Relaxed structures from a DFT study of these cases:
- Ru (P63/mmc)
- pseudomorphic Ru on Nb(100)

They can include metastable forms and reference structures, such as a clean host or a free molecule. Learned potentials proposed many of the starting structures, and made any amorphous part.

Whole layers (Nb10Ru), relaxed in r2SCAN+rVV10 with the first 2 atoms held:
11
Lattice="3.2937 0 0 0 3.2937 0 0 0 36.8" pbc="T T F"
Nb 0 0 2
Nb 1.647 1.647 3.647
Nb 0 0 5.243
Nb 1.648 1.648 6.95
Nb 0.001 0.001 8.579
Nb 1.649 1.649 10.213
Nb 0.002 0.002 11.89
Nb 1.65 1.65 13.528
Nb 0.004 0.004 15.092
Nb 1.651 1.651 16.878
Ru 0.004 0.004 18.054

Whole layers (Nb10Ru), relaxed in PBEsol with the first 2 atoms held:
11
Lattice="3.2714 0 0 0 3.2714 0 0 0 36.5509" pbc="T T F"
Nb 0 0 1.986
Nb 1.636 1.636 3.622
Nb 0 0 5.207
Nb 1.637 1.637 6.903
Nb 0.003 0.003 8.52
Nb 1.639 1.639 10.145
Nb 0.005 0.005 11.809
Nb 1.642 1.642 13.437
Nb 0.007 0.007 14.999
Nb 1.643 1.643 16.77
Ru 0.007 0.007 17.943

Whole layers (Nb10Ru), relaxed in rev-vdW-DF2 with the first 2 atoms held:
11
Lattice="3.2925 0 0 0 3.2925 0 0 0 36.7867" pbc="T T F"
Nb 0 0 1.999
Nb 1.646 1.646 3.646
Nb 0 0 5.244
Nb 1.647 1.647 6.948
Nb 0.001 0.001 8.577
Nb 1.646 1.646 10.212
Nb 3.292 3.292 11.885
Nb 1.645 1.645 13.525
Nb 3.291 3.291 15.096
Nb 1.645 1.645 16.878
Ru 3.291 3.291 18.062

Whole layers (Nb10Ru), relaxed in RPBE with the first 2 atoms held:
11
Lattice="3.3291 0 0 0 3.3291 0 0 0 37.1956" pbc="T T F"
Nb 0 0 2.022
Nb 1.665 1.665 3.686
Nb 0 0 5.299
Nb 1.665 1.665 7.022
Nb 0.001 0.001 8.668
Nb 1.666 1.666 10.32
Nb 0.002 0.002 12.012
Nb 1.667 1.667 13.67
Nb 0.003 0.003 15.251
Nb 1.668 1.668 17.051
Ru 0.003 0.003 18.242

Whole layers (Nb10Ru2), relaxed in r2SCAN+rVV10 with the first 2 atoms held:
12
Lattice="3.2937 0 0 0 3.2937 0 0 0 36.8" pbc="T T F"
Nb 0 0 2
Nb 1.647 1.647 3.647
Nb 3.293 3.293 5.244
Nb 1.646 1.646 6.951
Nb 3.293 3.293 8.582
Nb 1.646 1.646 10.213
Nb 3.293 3.293 11.883
Nb 1.646 1.646 13.528
Nb 3.293 3.293 15.124
Nb 1.646 1.646 16.829
Ru 3.293 3.293 18.381
Ru 1.646 1.646 19.332

Whole layers (Nb10Ru2), relaxed in PBEsol with the first 2 atoms held:
12
Lattice="3.2714 0 0 0 3.2714 0 0 0 36.5509" pbc="T T F"
Nb 0 0 1.986
Nb 1.636 1.636 3.622
Nb 0 0 5.207
Nb 1.635 1.635 6.902
Nb 3.27 3.27 8.52
Nb 1.634 1.634 10.144
Nb 3.27 3.27 11.801
Nb 1.634 1.634 13.436
Nb 3.269 3.269 15.028
Nb 1.634 1.634 16.717
Ru 3.269 3.269 18.264
Ru 1.634 1.634 19.231

Whole layers (Nb10Ru2), relaxed in rev-vdW-DF2 with the first 2 atoms held:
12
Lattice="3.2925 0 0 0 3.2925 0 0 0 36.7867" pbc="T T F"
Nb 0 0 1.999
Nb 1.646 1.646 3.646
Nb 0 0 5.245
Nb 1.647 1.647 6.949
Nb 0.001 0.001 8.58
Nb 1.647 1.647 10.216
Nb 0.001 0.001 11.883
Nb 1.647 1.647 13.529
Nb 0.001 0.001 15.133
Nb 1.648 1.648 16.83
Ru 0.001 0.001 18.387
Ru 1.648 1.648 19.364

Whole layers (Nb10Ru2), relaxed in RPBE with the first 2 atoms held:
12
Lattice="3.3291 0 0 0 3.3291 0 0 0 37.1956" pbc="T T F"
Nb 0 0 2.022
Nb 1.665 1.665 3.686
Nb 0 0 5.299
Nb 1.665 1.665 7.021
Nb 0 0 8.669
Nb 1.665 1.665 10.319
Nb 0.001 0.001 12.004
Nb 1.665 1.665 13.667
Nb 0.001 0.001 15.281
Nb 1.665 1.665 16.999
Ru 0.001 0.001 18.567
Ru 1.665 1.665 19.541

Whole layers (Nb10Ru3, net moment 2.5 μB), relaxed in r2SCAN+rVV10 with the first 2 atoms held:
13
Lattice="3.2937 0 0 0 3.2937 0 0 0 36.8" pbc="T T F"
Nb 0 0 2
Nb 1.647 1.647 3.647
Nb 0.001 0.001 5.242
Nb 1.649 1.649 6.95
Nb 0.003 0.003 8.577
Nb 1.651 1.651 10.214
Nb 0.005 0.005 11.886
Nb 1.653 1.653 13.524
Nb 0.006 0.006 15.129
Nb 1.653 1.653 16.865
Ru 0.006 0.006 18.265
Ru 1.653 1.653 19.77
Ru 0.006 0.006 20.821

Whole layers (Nb10Ru3), relaxed in PBEsol with the first 2 atoms held:
13
Lattice="3.2714 0 0 0 3.2714 0 0 0 36.5509" pbc="T T F"
Nb 0 0 1.986
Nb 1.636 1.636 3.622
Nb 0 0 5.207
Nb 1.635 1.635 6.903
Nb 0 0 8.519
Nb 1.636 1.636 10.148
Nb 0.001 0.001 11.806
Nb 1.638 1.638 13.438
Nb 0.002 0.002 15.037
Nb 1.638 1.638 16.761
Ru 0.002 0.002 18.137
Ru 1.639 1.639 19.718
Ru 0.004 0.004 20.69

Whole layers (Nb10Ru3), relaxed in rev-vdW-DF2 with the first 2 atoms held:
13
Lattice="3.2925 0 0 0 3.2925 0 0 0 36.7867" pbc="T T F"
Nb 0 0 1.999
Nb 1.646 1.646 3.646
Nb 0 0 5.244
Nb 1.647 1.647 6.948
Nb 0 0 8.575
Nb 1.647 1.647 10.215
Nb 0 0 11.882
Nb 1.647 1.647 13.525
Nb 0 0 15.132
Nb 1.646 1.646 16.869
Ru 0 0 18.245
Ru 1.646 1.646 19.85
Ru 0 0 20.827

Whole layers (Nb10Ru3, net moment 1.6 μB), relaxed in RPBE with the first 2 atoms held:
13
Lattice="3.3291 0 0 0 3.3291 0 0 0 37.1956" pbc="T T F"
Nb 0 0 2.022
Nb 1.665 1.665 3.686
Nb 0 0 5.298
Nb 1.664 1.664 7.021
Nb 0 0 8.665
Nb 1.665 1.665 10.32
Nb 0 0 12.007
Nb 1.665 1.665 13.666
Nb 0 0 15.283
Nb 1.665 1.665 17.037
Ru 0 0 18.445
Ru 1.665 1.665 19.985
Ru 0 0 21.036

Whole layers (Nb10Ru, net moment 1 μB), relaxed in r2SCAN+rVV10 with the first 2 atoms held:
11
Lattice="3.2937 0 0 0 3.2937 0 0 0 36.8" pbc="T T F"
Nb 0 0 2
Nb 1.647 1.647 3.647
Nb 0 0 5.241
Nb 1.647 1.647 6.954
Nb 0 0 8.573
Nb 1.647 1.647 10.207
Nb 0.001 0.001 11.896
Nb 1.649 1.649 13.482
Nb 0.002 0.002 15.089
Ru 1.649 1.649 16.742
Nb 3.293 3.293 18.004

Whole layers (Nb10Ru), relaxed in PBEsol with the first 2 atoms held:
11
Lattice="3.2714 0 0 0 3.2714 0 0 0 36.5509" pbc="T T F"
Nb 0 0 1.986
Nb 1.636 1.636 3.622
Nb 3.271 3.271 5.205
Nb 1.633 1.633 6.906
Nb 3.268 3.268 8.514
Nb 1.631 1.631 10.139
Nb 3.265 3.265 11.815
Nb 1.629 1.629 13.388
Nb 3.265 3.265 14.999
Ru 1.629 1.629 16.628
Nb 3.264 3.264 17.883

Whole layers (Nb10Ru), relaxed in rev-vdW-DF2 with the first 2 atoms held:
11
Lattice="3.2925 0 0 0 3.2925 0 0 0 36.7867" pbc="T T F"
Nb 0 0 1.999
Nb 1.646 1.646 3.646
Nb 0 0 5.241
Nb 1.646 1.646 6.951
Nb 0 0 8.571
Nb 1.647 1.647 10.206
Nb 0.001 0.001 11.891
Nb 1.647 1.647 13.477
Nb 0.001 0.001 15.094
Ru 1.647 1.647 16.74
Nb 3.292 3.292 17.998

Whole layers (Nb10Ru), relaxed in RPBE with the first 2 atoms held:
11
Lattice="3.3291 0 0 0 3.3291 0 0 0 37.1956" pbc="T T F"
Nb 0 0 2.022
Nb 1.665 1.665 3.686
Nb 0 0 5.297
Nb 1.665 1.665 7.026
Nb 0.001 0.001 8.662
Nb 1.668 1.668 10.313
Nb 0.008 0.008 12.02
Nb 1.678 1.678 13.62
Nb 0.015 0.015 15.247
Ru 1.679 1.679 16.922
Nb 3.304 3.304 18.165
